Relaxed structures: Fm-3m PbS(110) on Fddd RuAl2(001)

4 cells of PbS(110) on 5 of RuAl2(001), with [1-10] along [310]; the film is strained by −2.2% and −4.3% in the plane and +3.2% along its normal. The learned potential PET-MAD placed the film on the substrate, for up to three pairs of terminations. DFT then relaxed up to 6 Å on each side of the interface, with the rest of the substrate held and the rest of the film rigid, and the same atoms of each slab alone.

The interface (110 Al, 44 Pb, 55 Ru and 44 S atoms), relaxed in r2SCAN+rVV10:
253
Lattice="-7.0114 4.0471 0 -9.0918 -8.0941 0 0 0 60.48" pbc="T T F"
Al -10.35 -4.707 7.104
Al -5.727 -4.707 7.104
Al -12.617 -3.393 7.107
Al -7.994 -3.393 7.107
Al -8.115 -0.661 7.104
Al -3.492 -0.661 7.104
Al -10.383 0.654 7.107
Al -5.76 0.654 7.107
Al -1.137 0.654 7.107
Al -5.881 3.387 7.104
Ru -7.975 -6.074 7.306
Ru -10.363 -2.027 7.306
Ru -5.74 -2.027 7.306
Ru -8.129 2.02 7.306
Ru -3.506 2.02 7.306
Al -13.751 -5.375 9.372
Al -9.128 -5.375 9.372
Al -13.844 -2.726 9.374
Al -9.221 -2.726 9.374
Al -4.598 -2.726 9.374
Al -11.516 -1.328 9.372
Al -6.893 -1.328 9.372
Al -2.271 -1.328 9.372
Al -6.986 1.321 9.374
Al -2.363 1.321 9.374
Ru -11.483 -4.051 9.451
Ru -6.86 -4.051 9.451
Ru -9.248 -0.004 9.451
Ru -4.625 -0.004 9.451
Ru -7.014 4.043 9.451
Al -9.149 -6.76 11.579
Al -11.425 -5.385 11.579
Al -6.802 -5.385 11.579
Ru -13.793 -4.049 11.608
Ru -9.17 -4.049 11.608
Al -11.538 -2.713 11.579
Al -6.915 -2.713 11.579
Al -9.19 -1.338 11.579
Al -4.567 -1.338 11.579
Ru -11.558 -0.002 11.608
Ru -6.936 -0.002 11.608
Ru -2.313 -0.002 11.608
Al -9.303 1.334 11.579
Al -4.68 1.334 11.579
Al -6.956 2.709 11.579
Ru -10.286 -6.071 13.77
Al -12.652 -4.739 13.77
Al -8.029 -4.739 13.77
Al -14.932 -3.356 13.77
Al -10.309 -3.356 13.77
Al -5.686 -3.356 13.77
Ru -12.675 -2.024 13.77
Ru -8.052 -2.024 13.77
Ru -3.429 -2.023 13.77
Al -10.418 -0.692 13.77
Al -5.795 -0.692 13.77
Al -1.172 -0.692 13.77
Al -8.074 0.691 13.77
Al -3.451 0.691 13.77
Ru -5.817 2.023 13.77
Al -10.232 -7.403 15.963
Ru -7.975 -6.071 15.963
Al -10.341 -4.739 15.963
Al -5.718 -4.739 15.963
Al -12.62 -3.356 15.963
Al -7.997 -3.356 15.963
Ru -10.363 -2.024 15.963
Ru -5.74 -2.023 15.963
Al -8.106 -0.692 15.963
Al -3.483 -0.692 15.963
Al -10.386 0.691 15.963
Al -5.763 0.691 15.963
Ru -8.129 2.023 15.963
Ru -3.506 2.024 15.963
Al -5.872 3.356 15.963
Al -13.737 -5.379 18.156
Al -9.114 -5.379 18.156
Ru -11.48 -4.047 18.156
Ru -6.857 -4.047 18.156
Al -13.846 -2.715 18.156
Al -9.223 -2.715 18.156
Al -4.6 -2.715 18.156
Al -11.503 -1.332 18.156
Al -6.88 -1.332 18.156
Al -2.257 -1.332 18.156
Ru -9.246 0 18.156
Ru -4.623 0 18.156
Ru 0 0 18.156
Al -6.989 1.332 18.156
Al -2.366 1.332 18.156
Al -9.146 -6.762 20.349
Al -11.426 -5.379 20.349
Al -6.803 -5.379 20.349
Ru -13.792 -4.047 20.349
Ru -9.169 -4.047 20.349
Ru -4.546 -4.047 20.349
Al -11.535 -2.715 20.349
Al -6.912 -2.715 20.349
Al -9.191 -1.332 20.349
Al -4.569 -1.332 20.349
Ru -6.934 0 20.349
Ru -2.312 0 20.349
Al -9.3 1.332 20.349
Al -4.677 1.332 20.349
Al -6.957 2.715 20.349
Ru -10.286 -6.071 22.542
Al -12.652 -4.739 22.542
Al -8.029 -4.739 22.542
Al -14.932 -3.356 22.542
Al -10.309 -3.356 22.542
Al -5.686 -3.356 22.542
Ru -12.675 -2.024 22.542
Ru -8.052 -2.024 22.542
Ru -3.429 -2.023 22.542
Al -10.418 -0.692 22.542
Al -5.795 -0.692 22.542
Al -1.172 -0.692 22.542
Al -8.074 0.691 22.542
Al -3.451 0.691 22.542
Ru -5.817 2.023 22.542
Al -10.216 -7.404 24.718
Ru -7.976 -6.074 24.734
Al -10.348 -4.735 24.734
Al -5.723 -4.739 24.735
Al -12.628 -3.355 24.746
Al -8.009 -3.352 24.733
Ru -10.377 -2.029 24.736
Ru -5.743 -2.019 24.729
Al -8.124 -0.686 24.728
Al -10.399 0.692 24.738
Al -5.76 0.682 24.731
Ru -8.134 2.024 24.733
Ru -3.509 2.025 24.732
Al -5.867 3.347 24.733
Al -3.469 -0.692 24.756
Al -13.742 -5.401 26.937
Al -9.134 -5.387 26.93
Ru -11.475 -4.052 26.949
Ru -6.89 -4.061 26.906
Al -9.225 -2.712 26.945
Al -4.631 -2.688 26.926
Al -11.516 -1.346 26.941
Al -6.911 -1.324 26.91
Ru -9.256 -0.01 26.916
Ru -4.636 -0.008 26.946
Al -6.998 1.322 26.915
Al -2.373 1.291 26.882
Ru -7.006 4.039 26.913
Al -13.855 -2.706 26.96
Al -2.27 -1.403 26.984
Ru -4.562 -4.017 29.026
Al -9.064 -6.784 29.127
Al -11.436 -5.418 29.086
Ru -13.845 -4.068 29.115
Al -6.837 -2.768 29.066
Ru -7.013 -0.001 29.071
Ru -2.263 0.046 29.052
Al -7.027 2.739 29.117
Al -6.782 -5.365 29.214
Ru -9.15 -4.117 29.178
Al -11.433 -2.74 29.212
Al -9.23 -1.27 29.159
Al -4.624 1.283 29.17
Al -4.529 -1.35 29.256
Al -9.271 1.289 29.363
S -5.623 -0.042 31.013
S -12.888 -2.933 31.149
S -9.4 -4.905 31.568
Pb -11.439 -0.356 31.709
Pb -1.854 0.355 31.739
Pb -7.968 -2.587 31.834
Pb -5.153 2.802 31.802
S -2.882 -2.15 32.208
Pb -11.142 -4.003 33.749
Pb -7.6 -6.043 33.835
Pb -4.752 -1.06 33.94
S -3.36 1.483 33.91
S -7.008 3.617 33.939
S -6.181 -3.557 34.012
S -9.633 -1.556 34.014
Pb -8.131 0.909 33.951
S -9.373 -5.048 35.789
S -2.916 -2.112 35.902
Pb -1.651 0.517 36.031
S -12.878 -3.041 36.051
Pb -7.92 -2.541 36.087
Pb -11.426 -0.555 36.058
Pb -5.154 2.524 36.103
S -6.464 -0.04 36.289
Pb -7.556 -6.094 38.259
Pb -11.062 -4.07 38.259
S -6.159 -3.564 38.259
S -9.665 -1.541 38.259
Pb -4.763 -1.035 38.259
Pb -8.269 0.989 38.259
S -3.366 1.495 38.259
S -6.872 3.518 38.259
S -9.309 -5.082 40.428
S -12.815 -3.058 40.428
Pb -7.912 -2.553 40.428
S -3.01 -2.047 40.428
Pb -11.418 -0.529 40.428
S -6.516 -0.023 40.428
Pb -1.613 0.483 40.428
Pb -5.119 2.506 40.428
Pb -7.556 -6.094 42.598
Pb -11.062 -4.07 42.598
S -6.159 -3.564 42.598
S -9.665 -1.541 42.598
Pb -4.763 -1.035 42.598
Pb -8.269 0.989 42.598
S -3.366 1.495 42.598
S -6.872 3.518 42.598
S -9.309 -5.082 44.768
S -12.815 -3.058 44.768
Pb -7.912 -2.553 44.768
S -3.01 -2.047 44.768
Pb -11.418 -0.529 44.768
S -6.516 -0.023 44.768
Pb -1.613 0.483 44.768
Pb -5.119 2.506 44.768
Pb -7.556 -6.094 46.937
Pb -11.062 -4.07 46.937
S -6.159 -3.564 46.937
S -9.665 -1.541 46.937
Pb -4.763 -1.035 46.937
Pb -8.269 0.989 46.937
S -3.366 1.495 46.937
S -6.872 3.518 46.937
S -9.304 -5.075 48.977
S -12.81 -3.052 48.977
Pb -7.911 -2.554 49.003
S -3.006 -2.04 48.977
Pb -11.417 -0.53 49.003
S -6.511 -0.016 48.977
Pb -1.613 0.481 49.003
Pb -5.118 2.505 49.003
Pb -7.556 -6.093 51.403
Pb -11.062 -4.069 51.403
Pb -4.763 -1.034 51.403
Pb -8.269 0.989 51.403
S -6.158 -3.564 51.493
S -9.664 -1.541 51.493
S -3.365 1.494 51.493
S -6.871 3.518 51.493
S -9.316 -5.093 53.292
S -12.822 -3.07 53.292
S -3.017 -2.058 53.292
S -6.523 -0.034 53.292
Pb -7.898 -2.531 53.379
Pb -11.404 -0.507 53.379
Pb -1.599 0.504 53.379
Pb -5.105 2.528 53.379

The strained slab of Fm-3m PbS(110) alone (44 Pb and 44 S atoms), relaxed in r2SCAN+rVV10:
88
Lattice="-7.0114 4.0471 0 -9.0918 -8.0941 0 0 0 35.84" pbc="T T F"
Pb -7.902 -2.458 7.139
Pb -11.409 -0.44 7.141
Pb -1.603 0.574 7.141
Pb -5.108 2.598 7.14
S -9.364 -5.13 7.233
S -12.872 -3.111 7.234
S -3.068 -2.1 7.234
S -6.571 -0.074 7.233
S -6.202 -3.564 9.033
S -9.709 -1.54 9.034
S -3.409 1.497 9.033
S -6.916 3.516 9.033
Pb -7.582 -6.09 9.128
Pb -11.089 -4.063 9.129
Pb -4.789 -1.028 9.129
Pb -8.297 0.992 9.129
S -9.335 -5.077 11.532
S -12.843 -3.055 11.533
Pb -7.941 -2.547 11.503
S -3.041 -2.043 11.533
Pb -11.449 -0.524 11.503
S -6.545 -0.022 11.532
Pb -1.644 0.489 11.502
Pb -5.148 2.512 11.503
Pb -7.587 -6.091 13.58
Pb -11.093 -4.068 13.58
S -6.191 -3.562 13.58
S -9.696 -1.539 13.58
Pb -4.794 -1.033 13.58
Pb -8.3 0.991 13.58
S -3.398 1.497 13.58
S -6.903 3.52 13.58
S -9.34 -5.08 15.75
S -12.846 -3.056 15.75
Pb -7.944 -2.55 15.75
S -3.041 -2.044 15.75
Pb -11.449 -0.527 15.75
S -6.547 -0.021 15.75
Pb -1.645 0.485 15.75
Pb -5.151 2.508 15.75
Pb -7.587 -6.091 17.919
Pb -11.093 -4.068 17.919
S -6.191 -3.562 17.919
S -9.696 -1.539 17.919
Pb -4.794 -1.033 17.919
Pb -8.3 0.991 17.919
S -3.398 1.497 17.919
S -6.903 3.52 17.919
S -9.34 -5.08 20.089
S -12.846 -3.056 20.089
Pb -7.944 -2.55 20.089
S -3.041 -2.044 20.089
Pb -11.449 -0.527 20.089
S -6.547 -0.021 20.089
Pb -1.645 0.485 20.089
Pb -5.151 2.508 20.089
Pb -7.587 -6.091 22.258
Pb -11.093 -4.068 22.258
S -6.191 -3.562 22.258
S -9.696 -1.539 22.258
Pb -4.794 -1.033 22.258
Pb -8.3 0.991 22.258
S -3.398 1.497 22.258
S -6.903 3.52 22.258
S -9.336 -5.073 24.298
S -12.841 -3.049 24.298
Pb -7.943 -2.552 24.323
S -3.037 -2.038 24.298
Pb -11.448 -0.528 24.323
S -6.543 -0.014 24.298
Pb -1.644 0.484 24.323
Pb -5.15 2.507 24.323
Pb -7.587 -6.091 26.724
Pb -11.093 -4.067 26.724
Pb -4.794 -1.032 26.724
Pb -8.3 0.992 26.724
S -6.19 -3.562 26.814
S -9.695 -1.539 26.814
S -3.397 1.497 26.814
S -6.902 3.52 26.814
S -9.347 -5.091 28.613
S -12.853 -3.067 28.613
S -3.048 -2.055 28.613
S -6.554 -0.032 28.613
Pb -7.93 -2.529 28.701
Pb -11.435 -0.505 28.701
Pb -1.631 0.507 28.701
Pb -5.137 2.53 28.701
